Relaxed structures from a DFT study of these cases:
- a Ga vacancy with added H near the interface of amorphous HfO2 on amorphous InGa3Zn2O8
- a Ga vacancy near the interface of amorphous HfO2 on amorphous InGa3Zn2O8

They can include metastable forms and reference structures, such as a clean host or a free molecule. Learned potentials proposed many of the starting structures, and made any amorphous part.

A periodic cell (Ga29Hf40In10O160Zn20, charge -3), relaxed in r2SCAN:
259
Lattice="11 0 0 0 11 0 0 0 25.96" pbc="T T T"
Ga 0.867 4.827 0.199
O 0.637 1.319 0.349
Ga 1.824 9.316 0.54
O 4.278 10.97 0.647
O 4.512 5.726 0.716
O 0.598 7.966 0.767
O 10.272 5.799 0.93
O 3.469 8.441 0.911
Zn 4.762 1.869 0.995
In 9.71 2.462 1.09
O 7.665 9.96 1.32
Zn 7.274 0.859 1.725
O 1.842 5.501 1.671
O 7.158 5.86 1.697
Zn 7.059 7.961 1.803
In 9.765 9.814 1.793
O 1.009 10.33 1.876
Ga 1.376 1.296 2.11
O 6.212 2.596 2.13
Zn 5.732 4.549 2.12
Ga 4.504 9.77 2.102
O 3.142 2.02 2.159
O 0.56 3.054 2.346
Ga 0.496 6.745 2.262
O 9.026 7.76 2.286
O 9.322 0.856 2.421
O 8.806 3.712 2.525
Ga 8.857 5.59 2.549
In 3.465 6.771 2.483
Zn 2.642 3.839 2.668
O 5.232 8.074 2.877
O 5.732 0.06 2.983
O 1.677 7.846 3.149
O 4.248 4.912 3.355
O 3.304 10.154 3.44
O 10.553 5.772 3.534
Zn 3.989 0.999 3.73
Zn 7.531 2.838 3.687
Ga 1.453 9.666 3.699
Ga 0.179 4.07 3.915
O 10.278 9.63 3.897
O 1.157 0.74 3.978
O 8.102 6.069 4.274
In 10.048 0.766 4.458
O 1.927 4.28 4.49
In 9.027 7.967 4.458
Ga 6.704 10.689 4.488
O 7.094 8.923 4.652
O 3.477 6.913 4.843
Ga 5.452 7.892 4.758
O 7.963 1.052 4.869
O 10.205 2.892 4.924
O 6.467 3.622 5.041
Ga 3.472 5.058 5.154
O 3.621 1.917 5.311
Ga 7.156 5.202 5.582
O 1.581 9.365 5.556
O 5.903 6.502 5.832
O 5.853 0.285 5.984
In 1.827 1.115 6.026
Ga 2.728 8.062 6.079
Zn 5 2.879 6.243
O 4.527 8.745 6.289
O 10.749 0.359 6.416
O 9.769 7.873 6.368
O 10.797 5.074 6.634
Ga 10.429 3.283 6.711
Ga 7.506 1.183 6.772
O 4.027 4.543 6.82
Zn 0.015 9.302 6.785
Ga 4.684 10.426 7.087
O 8.084 5.09 7.181
O 1.051 2.611 7.289
Ga 9.448 6.326 7.298
O 2.977 10.99 7.424
Zn 5.56 7.303 7.549
O 9.082 2.316 7.564
O 6.332 2.357 7.577
O 1.928 7.437 7.596
O 8.319 10.771 7.684
Zn 1.024 5.655 7.999
Ga 9.973 0.523 8.293
O 7.295 7.771 8.279
O 0.271 10.097 8.57
O 5.682 10.42 8.599
In 7.737 3.605 8.799
Ga 4.217 4.771 8.807
O 10.338 6.272 8.864
O 4.394 6.719 8.937
Ga 7.343 9.542 8.857
Zn 1.788 2.701 8.99
Ga 2.051 10.391 8.95
O 3.819 2.917 9.096
Zn 5.447 1.488 9.176
O 6.066 4.792 9.384
Ga 2.626 7.382 9.389
O 2.299 5.422 9.477
O 3.231 9.157 9.639
O 1.946 0.877 9.979
O 9.925 1.286 10.064
O 7.07 2.025 10.142
In 6.761 6.651 10.142
O 8.509 10.086 10.237
O 8.626 4.22 10.625
Ga 10.335 6.822 10.583
O 1.06 7.709 10.579
O 6.276 8.778 10.557
O 4.706 0.615 10.738
O 1.177 3.213 10.742
Ga 4.709 9.793 10.704
O 8.635 7.4 10.926
Ga 8.204 0.819 10.967
Zn 0.422 0.54 11.112
In 3.349 2.093 11.139
Ga 1.858 4.888 11.373
O 3.617 4.187 11.509
O 0.003 5.408 11.623
Zn 7.246 3.387 11.722
Ga 7.842 9.034 11.678
In 10.189 3.248 11.76
O 5.671 6.487 11.919
O 0.532 9.919 12.135
Ga 1.184 8.217 12.436
O 4.245 9.203 12.398
O 7.233 10.805 12.361
O 8.454 1.973 12.502
Ga 4.889 5.002 12.486
O 2.17 6.53 12.761
O 0.145 1.546 12.889
O 3.021 1.217 13.006
O 6.001 3.67 13.107
Zn 5.67 8.05 13.124
O 1.448 4.003 13.248
O 10.616 7.522 13.34
O 7.574 8.302 13.329
Zn 10.523 10.655 13.514
Zn 3.337 10.352 13.555
O 9.711 4.243 13.7
Hf 0.206 5.612 13.765
Hf 1.712 2.264 14.027
Hf 7.407 0.866 14.059
O 4.27 5.303 14.24
O 2.095 8.671 14.186
Zn 9.019 7.74 14.42
Hf 3.162 6.955 14.638
O 8.946 10.775 14.668
O 5.714 1.845 14.972
O 4.956 7.902 14.95
Hf 5.249 3.791 15.161
O 8.583 2.214 15.339
O 1.628 5.748 15.273
O 6.23 10.457 15.309
O 0.362 10.609 15.262
O 3.188 2.984 15.483
O 3.155 10.761 15.461
Hf 8.88 4.221 15.598
O 7.013 4.938 15.581
O 10.049 5.954 15.567
O 0.699 2.029 15.77
Hf 9.991 0.904 16.098
O 8.082 7.91 16.106
Hf 1.602 9.413 16.141
Hf 4.793 0.55 16.292
Hf 6.231 8.7 16.356
O 2.731 7.613 16.626
O 0.005 8.086 16.791
O 0.016 4.053 16.979
Hf 0.643 6.145 16.98
Hf 1.928 2.989 17.147
O 5.326 3.953 17.187
O 9.939 10.409 17.549
O 8.472 4.313 17.617
O 5.513 7.162 17.6
O 4.846 9.755 17.581
O 6.106 1.161 17.735
O 3.555 1.764 17.848
Hf 6.796 5.524 17.806
Hf 9.136 8.474 17.781
O 9.577 1.851 17.902
O 2.213 10.024 17.932
O 2.193 4.848 17.981
O 7.396 9.547 18.041
Hf 3.69 8.09 18.398
O 1.099 1.726 18.6
O 8.226 6.799 18.676
Hf 10.082 3.658 18.794
Hf 5.305 2.761 18.852
O 10.78 5.772 18.867
O 1.712 7.553 19.07
Hf 10.167 0.449 19.252
Hf 2.71 0.459 19.312
Hf 6.559 10.949 19.323
O 6.141 4.682 19.494
O 3.87 6.401 19.64
O 10.134 8.4 19.589
O 6.987 2.063 19.875
Hf 1.81 5.636 19.874
O 4.682 0.91 20.012
O 3.453 9.408 20.07
O 8.867 4.497 20.187
O 0.835 10.73 20.186
O 8.463 10.802 20.172
O 0.761 3.908 20.272
O 4.178 3.41 20.437
Hf 9.462 6.459 20.399
O 9.891 2.093 20.478
Hf 0.941 8.735 20.546
O 6.224 9.758 21.015
O 2.384 1.579 21.145
Hf 4.747 5.296 21.163
Hf 7.668 3.279 21.294
O 0.401 6.75 21.284
O 8.099 7.665 21.336
Hf 0.595 2.339 21.502
O 2.673 5.573 21.723
Hf 8.182 9.603 21.849
Hf 4.422 9.029 21.86
Hf 4.223 1.989 22.011
O 6.635 4.879 22.013
O 5.329 7.161 21.999
O 10.32 9.461 21.971
O 2.316 8.413 22.129
O 9.124 5.63 22.415
O 6.234 2.131 22.512
O 4.233 10.943 22.526
O 4.236 3.954 22.907
Hf 7.259 6.644 22.93
O 8.7 2.803 22.974
O 0.474 3.49 23.117
Hf 1.646 6.734 23.057
O 0.447 0.933 23.22
O 7.268 8.671 23.522
O 8.717 10.742 23.524
Hf 10.72 10.147 23.778
Hf 9.639 4.389 23.897
O 3.17 1.691 24.028
O 0.335 8.174 23.959
O 4.298 8.9 24.021
Hf 7.101 2.182 24.404
O 3.125 6.346 24.384
O 0.328 5.768 24.503
O 5.814 5.945 24.462
Hf 1.266 2.182 24.646
Hf 3.922 10.835 24.553
O 6.068 0.28 24.668
O 8.526 6.462 24.691
Hf 4.149 4.469 24.793
O 1.91 10.242 24.925
O 8.035 3.885 25.111
Hf 7.506 9.957 25.162
O 5.418 2.978 25.396
Hf 10.205 7.328 25.394
Hf 4.651 7.431 25.366
O 10.677 3.476 25.516
O 2.335 3.815 25.47
O 9.625 9.384 25.535
Zn 7.2 5.458 25.812
O 8.201 1.234 25.868
O 6.313 8.357 25.957

A periodic cell (Ga29Hf40In10O160Zn20, charge -3), relaxed in r2SCAN:
259
Lattice="11 0 0 0 11 0 0 0 25.96" pbc="T T T"
O 6.31 8.389 0.018
Ga 0.864 4.841 0.183
O 0.642 1.328 0.374
Ga 1.824 9.339 0.539
O 4.438 5.836 0.618
O 4.346 0.009 0.657
O 0.551 8.024 0.802
O 3.479 8.488 0.876
Zn 4.84 1.921 1.018
O 10.28 5.821 0.953
In 9.745 2.412 1.093
O 7.706 9.974 1.328
O 1.847 5.471 1.663
Zn 7.303 0.831 1.773
O 7.134 5.761 1.797
Zn 7.065 7.925 1.795
In 9.787 9.803 1.826
O 1.039 10.344 1.916
Ga 1.42 1.271 2.134
Ga 4.527 9.76 2.077
O 3.18 2.011 2.161
O 6.318 2.48 2.22
Ga 0.552 6.742 2.262
O 9.001 7.753 2.301
O 0.606 3.008 2.382
In 3.535 6.719 2.385
O 9.362 0.856 2.515
Ga 8.912 5.599 2.531
O 8.937 3.707 2.558
Zn 2.64 3.816 2.682
Zn 6.029 4.364 2.751
O 5.251 8.05 2.843
O 5.778 10.979 3.048
O 1.775 7.821 3.108
O 4.243 4.876 3.363
O 3.339 10.153 3.431
O 10.617 5.784 3.546
Zn 4.092 0.98 3.683
Ga 1.528 9.614 3.71
Zn 7.905 2.682 3.828
Ga 0.16 4.04 3.892
O 10.339 9.588 3.932
O 1.201 0.727 4.049
O 8.213 6.02 4.295
O 1.902 4.256 4.528
In 9.075 7.92 4.487
Ga 6.765 10.647 4.549
In 10.138 0.698 4.572
Ga 5.476 7.851 4.702
O 7.13 8.872 4.67
O 6.559 3.709 4.787
O 3.515 6.896 4.863
O 8.062 0.978 4.988
O 10.189 2.931 5.008
Ga 3.448 5.052 5.149
O 3.725 1.935 5.242
Ga 7.294 5.176 5.617
O 1.642 9.286 5.565
O 5.96 6.424 5.721
In 1.964 1.136 6.015
O 5.937 0.246 6.059
Zn 5.129 2.898 6.087
Ga 2.816 8.026 6.13
O 4.628 8.703 6.29
O 9.767 7.851 6.402
O 10.882 0.254 6.559
Ga 10.484 3.346 6.809
O 4.106 4.503 6.773
Zn 0.067 9.215 6.754
Ga 7.529 1.1 6.942
O 1.124 2.588 7.249
O 10.675 5.097 7.17
Ga 4.802 10.348 7.162
O 8.052 5.088 7.293
Zn 5.742 7.276 7.4
O 3.078 10.948 7.399
O 6.391 2.454 7.456
O 9.173 2.243 7.585
Ga 9.216 6.556 7.651
O 2.115 7.465 7.712
O 8.424 10.633 7.72
O 7.471 7.61 8.211
Ga 9.991 0.55 8.271
Zn 0.927 5.887 8.347
O 5.841 10.326 8.637
Ga 4.276 4.666 8.703
O 0.438 9.796 8.67
O 4.617 6.679 8.828
Zn 1.891 2.56 8.935
In 7.782 3.541 8.903
Ga 7.553 9.376 8.888
Ga 2.239 10.275 8.926
O 10.41 6.945 8.99
O 3.848 2.859 9.098
Zn 5.483 1.645 9.174
Ga 2.942 7.391 9.448
O 6.023 4.609 9.479
O 2.5 5.457 9.538
O 7.356 1.57 9.622
O 3.554 9.176 9.589
Ga 10.777 8.484 9.94
O 2.004 0.732 9.961
O 9.991 0.986 10.077
In 6.393 6.603 10.135
O 9.046 9.143 10.095
O 6.518 8.82 10.501
O 8.875 3.881 10.624
O 1.456 7.853 10.623
Ga 4.986 9.927 10.64
O 1.389 3.098 10.703
O 4.877 0.758 10.777
Zn 0.542 0.351 11.144
Ga 8.281 1.031 11.059
O 8.112 6.667 11.238
In 3.318 2 11.252
Ga 1.985 4.844 11.314
In 10.473 3.221 11.738
O 0.23 5.266 11.677
Ga 8.074 8.579 11.661
O 3.636 4.031 11.755
O 5.051 6.718 11.803
O 0.128 9.589 11.908
Zn 8.171 4.943 12.162
O 8.098 10.517 12.182
O 4.672 9.491 12.404
Ga 4.887 5.079 12.503
Ga 1.14 8.075 12.523
O 7.893 1.99 12.578
O 10.807 1.325 12.721
O 2.675 0.879 12.897
O 2.217 6.403 12.888
O 6.496 4.4 13.044
Zn 5.733 8.058 13.145
Zn 9.895 10.474 13.13
O 1.246 3.605 13.406
O 10.642 7.383 13.441
O 7.639 8.174 13.414
O 9.535 4.358 13.626
Zn 3.465 10.215 13.599
Hf 0.323 5.467 13.738
Hf 7.325 0.917 14.102
Hf 1.362 1.79 14.105
O 2.115 8.671 14.11
O 4.369 5.229 14.384
Zn 8.975 7.382 14.551
O 5.581 2.08 14.687
Hf 3.205 6.898 14.697
O 8.866 10.744 14.766
O 4.945 7.948 14.946
Hf 5.883 4.073 14.991
O 0.556 0.007 15.186
O 6.023 10.638 15.315
O 8.292 2.202 15.388
O 1.702 5.63 15.355
O 2.808 2.288 15.529
O 3.31 10.551 15.523
O 10.995 2.455 15.584
O 7.43 5.132 15.629
O 10.151 5.908 15.596
Hf 9.263 4.048 15.781
Hf 9.848 0.878 16.101
Hf 4.547 1.005 16.102
Hf 1.561 9.519 16.102
O 7.967 7.901 16.162
Hf 6.172 8.879 16.389
O 2.675 7.668 16.608
O 10.986 8.139 16.679
O 5.479 3.997 17.008
Hf 0.721 6.249 17.022
Hf 1.788 3.037 17.125
O 0.009 4.161 17.138
O 5.485 7.203 17.533
O 10.121 10.409 17.511
O 5.917 1.232 17.608
O 8.504 4.3 17.683
Hf 6.887 5.651 17.742
Hf 9.144 8.528 17.725
O 9.461 1.849 17.921
O 3.49 1.972 17.915
O 7.501 9.74 17.888
O 2.196 10.104 17.876
O 2.241 4.845 18.016
O 4.961 9.719 17.955
Hf 3.686 8.113 18.401
O 1.01 1.763 18.468
O 8.262 6.876 18.675
Hf 5.289 2.897 18.763
Hf 10.044 3.662 18.903
O 10.779 5.816 18.905
O 1.666 7.557 18.995
Hf 6.393 10.961 19.197
Hf 10.061 0.429 19.252
Hf 2.671 0.528 19.289
O 6.099 4.809 19.399
O 10.14 8.486 19.546
O 3.851 6.507 19.677
O 6.913 2.126 19.786
Hf 1.783 5.649 19.884
O 4.618 0.945 19.987
O 3.244 9.453 20.1
O 8.349 10.829 20.131
O 0.787 10.821 20.166
O 0.737 3.915 20.302
O 8.855 4.555 20.266
O 4.221 3.474 20.429
Hf 9.472 6.535 20.418
O 9.86 2.099 20.481
Hf 0.983 8.802 20.504
O 6.141 9.773 20.952
O 2.356 1.657 21.107
Hf 4.747 5.36 21.16
Hf 7.606 3.28 21.273
O 0.405 6.825 21.262
O 8.059 7.709 21.316
Hf 0.552 2.332 21.536
O 2.65 5.599 21.716
Hf 8.102 9.646 21.808
Hf 4.363 9.077 21.853
O 10.272 9.51 21.929
Hf 4.209 2.041 21.98
O 6.643 4.925 21.973
O 5.304 7.209 22.033
O 2.274 8.46 22.16
O 6.226 2.156 22.498
O 9.149 5.742 22.474
O 4.211 10.997 22.512
O 8.682 2.853 22.95
O 4.244 3.998 22.904
Hf 7.26 6.679 22.957
O 0.456 3.501 23.137
Hf 1.617 6.769 23.05
O 0.433 0.944 23.227
O 7.254 8.697 23.524
O 8.677 10.776 23.499
Hf 10.663 10.16 23.741
Hf 9.62 4.417 23.91
O 3.158 1.731 24.015
O 0.29 8.199 23.956
O 4.29 8.972 23.992
O 3.121 6.391 24.325
Hf 7.11 2.198 24.402
O 0.314 5.797 24.521
O 5.828 5.96 24.456
Hf 3.932 10.89 24.558
O 6.081 0.315 24.657
Hf 1.265 2.19 24.659
Hf 4.146 4.508 24.802
O 8.481 6.479 24.771
O 1.929 10.292 24.947
O 8.022 3.904 25.112
Hf 7.506 9.98 25.17
Hf 4.654 7.471 25.309
O 5.429 3.01 25.4
Hf 10.175 7.351 25.404
O 10.667 3.49 25.529
O 2.328 3.834 25.454
O 9.606 9.411 25.521
O 8.227 1.25 25.869
Zn 7.112 5.41 25.893

A periodic cell (Ga29Hf40In10O160Zn20, charge -3), relaxed in r2SCAN:
259
Lattice="11 0 0 0 11 0 0 0 25.96" pbc="T T T"
Ga 0.856 4.829 0.2
O 0.636 1.33 0.36
Ga 1.818 9.322 0.538
O 4.509 5.727 0.712
O 4.275 10.973 0.651
O 0.575 7.985 0.771
O 10.262 5.802 0.938
O 3.462 8.442 0.91
Zn 4.764 1.873 0.992
In 9.718 2.458 1.095
O 7.658 9.967 1.313
Zn 7.274 0.862 1.718
O 1.838 5.506 1.666
O 7.159 5.857 1.696
Zn 7.059 7.961 1.797
In 9.763 9.815 1.789
O 1.012 10.336 1.88
Ga 1.383 1.298 2.116
O 6.214 2.594 2.131
Zn 5.738 4.547 2.124
Ga 4.503 9.77 2.101
O 3.148 2.023 2.162
Ga 0.496 6.75 2.26
O 9.022 7.767 2.279
O 9.325 0.852 2.422
O 0.569 3.059 2.354
O 8.81 3.708 2.526
Ga 8.863 5.585 2.54
In 3.467 6.77 2.48
Zn 2.643 3.843 2.668
O 5.235 8.074 2.871
O 5.735 0.058 2.985
O 1.682 7.844 3.146
O 4.254 4.911 3.353
O 3.308 10.152 3.443
O 10.558 5.776 3.536
Zn 4 0.999 3.728
Zn 7.537 2.832 3.686
Ga 1.458 9.662 3.699
Ga 0.192 4.076 3.924
O 10.286 9.625 3.897
O 1.165 0.737 3.983
O 8.109 6.068 4.265
In 10.058 0.763 4.458
O 1.94 4.284 4.495
In 9.036 7.961 4.454
Ga 6.715 10.686 4.485
O 7.103 8.919 4.647
Ga 5.462 7.887 4.748
O 3.488 6.911 4.843
O 7.975 1.049 4.867
O 10.226 2.888 4.928
O 6.48 3.622 5.04
Ga 3.491 5.056 5.158
O 3.636 1.908 5.315
Ga 7.175 5.201 5.58
O 1.59 9.352 5.558
O 5.91 6.492 5.819
O 5.87 0.284 5.984
In 1.844 1.096 6.025
Ga 2.744 8.057 6.084
Zn 5.02 2.868 6.24
O 4.545 8.744 6.286
O 10.762 0.348 6.417
O 9.788 7.854 6.362
O 10.837 5.055 6.644
Ga 10.464 3.264 6.716
Ga 7.523 1.177 6.772
O 4.048 4.532 6.825
Zn 0.017 9.295 6.776
Ga 4.705 10.425 7.089
O 8.109 5.096 7.177
O 1.08 2.588 7.3
Ga 9.494 6.308 7.302
O 2.991 10.969 7.42
Zn 5.57 7.31 7.527
O 9.109 2.303 7.558
O 6.359 2.361 7.575
O 1.98 7.413 7.61
O 8.334 10.763 7.681
Zn 1.071 5.638 8.008
Ga 9.99 0.507 8.294
O 7.292 7.782 8.271
O 0.29 10.073 8.566
O 5.695 10.439 8.604
In 7.779 3.599 8.782
Ga 4.256 4.741 8.811
O 10.393 6.272 8.864
O 4.446 6.696 8.941
Ga 7.355 9.548 8.865
Ga 2.074 10.35 8.94
Zn 1.835 2.649 8.994
O 3.855 2.887 9.109
Zn 5.473 1.496 9.192
O 6.103 4.763 9.424
Ga 2.673 7.356 9.408
O 2.353 5.392 9.489
O 3.269 9.137 9.643
O 1.976 0.823 9.99
O 9.96 1.267 10.061
O 7.118 2.01 10.133
In 6.73 6.674 10.124
O 8.552 10.072 10.23
O 8.737 4.189 10.575
Ga 10.363 6.768 10.602
O 1.108 7.66 10.6
O 6.319 8.806 10.551
Ga 4.736 9.794 10.716
O 4.761 0.617 10.777
O 1.25 3.159 10.759
O 8.652 7.354 10.905
Ga 8.243 0.801 10.979
Zn 0.433 0.46 11.094
In 3.352 2.042 11.174
Ga 1.911 4.837 11.374
O 3.668 4.138 11.533
O 0.066 5.354 11.635
Zn 7.317 3.398 11.655
Ga 7.908 8.999 11.669
In 10.234 3.206 11.761
O 5.57 6.581 11.87
O 0.463 9.849 12.126
O 4.28 9.194 12.401
O 7.328 10.765 12.389
O 8.464 1.976 12.506
Ga 4.885 5.064 12.461
Ga 1.2 8.183 12.45
O 0.145 1.496 12.849
O 2.218 6.5 12.805
O 3.016 1.125 13.031
O 6.2 3.923 13.047
Zn 5.715 8.079 13.151
O 1.546 3.948 13.279
O 10.635 7.46 13.321
O 7.623 8.253 13.315
Zn 10.528 10.606 13.537
Zn 3.413 10.296 13.619
O 9.844 4.183 13.762
Hf 0.298 5.585 13.778
Hf 1.681 2.181 14.022
Hf 7.45 0.834 14.087
O 2.104 8.659 14.198
O 4.319 5.293 14.277
Zn 9.008 7.612 14.444
Hf 3.208 6.966 14.676
O 8.994 10.743 14.732
O 5.795 2.004 14.796
O 4.974 7.956 14.97
Hf 5.608 3.984 15.066
O 0.509 10.744 15.223
O 1.688 5.715 15.325
O 6.157 10.607 15.348
O 8.599 2.212 15.355
O 3.216 2.623 15.528
O 3.317 10.632 15.543
O 7.237 5.05 15.568
O 10.099 6.014 15.557
Hf 9.093 4.188 15.692
O 0.607 2.156 15.75
Hf 10.016 0.909 16.119
Hf 4.655 0.973 16.14
O 8.023 7.956 16.103
Hf 1.626 9.442 16.155
Hf 6.205 8.849 16.41
O 2.753 7.635 16.646
O 0.033 8.121 16.752
O 10.968 4.112 16.99
Hf 0.69 6.196 17.014
Hf 1.901 2.996 17.144
O 5.418 3.956 17.096
O 10.049 10.411 17.539
O 5.514 7.173 17.565
O 5.992 1.198 17.661
O 8.469 4.298 17.665
Hf 9.162 8.498 17.734
Hf 6.839 5.592 17.802
O 3.527 1.848 17.903
O 9.556 1.847 17.918
O 2.222 10.06 17.938
O 2.19 4.842 17.999
O 7.489 9.646 17.962
O 4.966 9.707 17.952
Hf 3.71 8.087 18.435
O 1.085 1.784 18.572
O 8.253 6.84 18.659
Hf 5.301 2.823 18.829
Hf 10.068 3.663 18.837
O 10.777 5.778 18.877
O 1.688 7.537 19.036
Hf 6.412 10.901 19.225
Hf 10.07 0.422 19.278
Hf 2.679 0.493 19.32
O 6.103 4.752 19.457
O 10.147 8.437 19.561
O 3.858 6.434 19.671
O 6.939 2.091 19.824
Hf 1.793 5.636 19.897
O 4.637 0.927 20.019
O 3.282 9.413 20.137
O 8.362 10.806 20.149
O 8.859 4.527 20.218
O 0.783 10.784 20.184
O 0.734 3.916 20.305
O 4.178 3.435 20.433
Hf 9.472 6.499 20.406
O 9.848 2.101 20.482
Hf 0.981 8.77 20.524
O 6.149 9.735 20.972
O 2.361 1.607 21.154
Hf 4.746 5.309 21.176
Hf 7.655 3.258 21.275
O 0.407 6.784 21.269
O 8.067 7.678 21.313
Hf 0.56 2.325 21.516
O 2.659 5.583 21.738
Hf 8.115 9.618 21.82
Hf 4.375 9.035 21.877
O 10.272 9.484 21.941
Hf 4.215 1.997 21.996
O 6.646 4.883 21.992
O 5.306 7.167 22.015
O 2.278 8.429 22.181
O 9.141 5.684 22.434
O 6.232 2.131 22.498
O 4.218 10.954 22.529
O 4.239 3.961 22.904
Hf 7.249 6.655 22.928
O 8.699 2.81 22.959
O 0.465 3.491 23.121
Hf 1.62 6.74 23.068
O 0.42 0.934 23.226
O 7.23 8.68 23.506
O 8.672 10.752 23.505
Hf 10.668 10.147 23.75
Hf 9.632 4.396 23.887
O 0.286 8.178 23.949
O 3.158 1.703 24.029
O 4.286 8.912 24.025
Hf 7.099 2.187 24.397
O 3.106 6.353 24.39
O 0.31 5.776 24.515
O 5.798 5.947 24.453
Hf 3.908 10.849 24.558
O 6.057 0.293 24.672
Hf 1.256 2.182 24.65
O 8.495 6.493 24.704
Hf 4.138 4.471 24.791
O 1.907 10.252 24.928
O 8.017 3.904 25.083
Hf 7.484 9.957 25.155
O 5.413 2.984 25.393
Hf 10.18 7.338 25.4
Hf 4.638 7.433 25.361
O 10.662 3.481 25.514
O 2.322 3.819 25.468
O 9.598 9.396 25.522
Zn 7.18 5.464 25.809
O 8.2 1.253 25.865
O 6.3 8.359 25.956
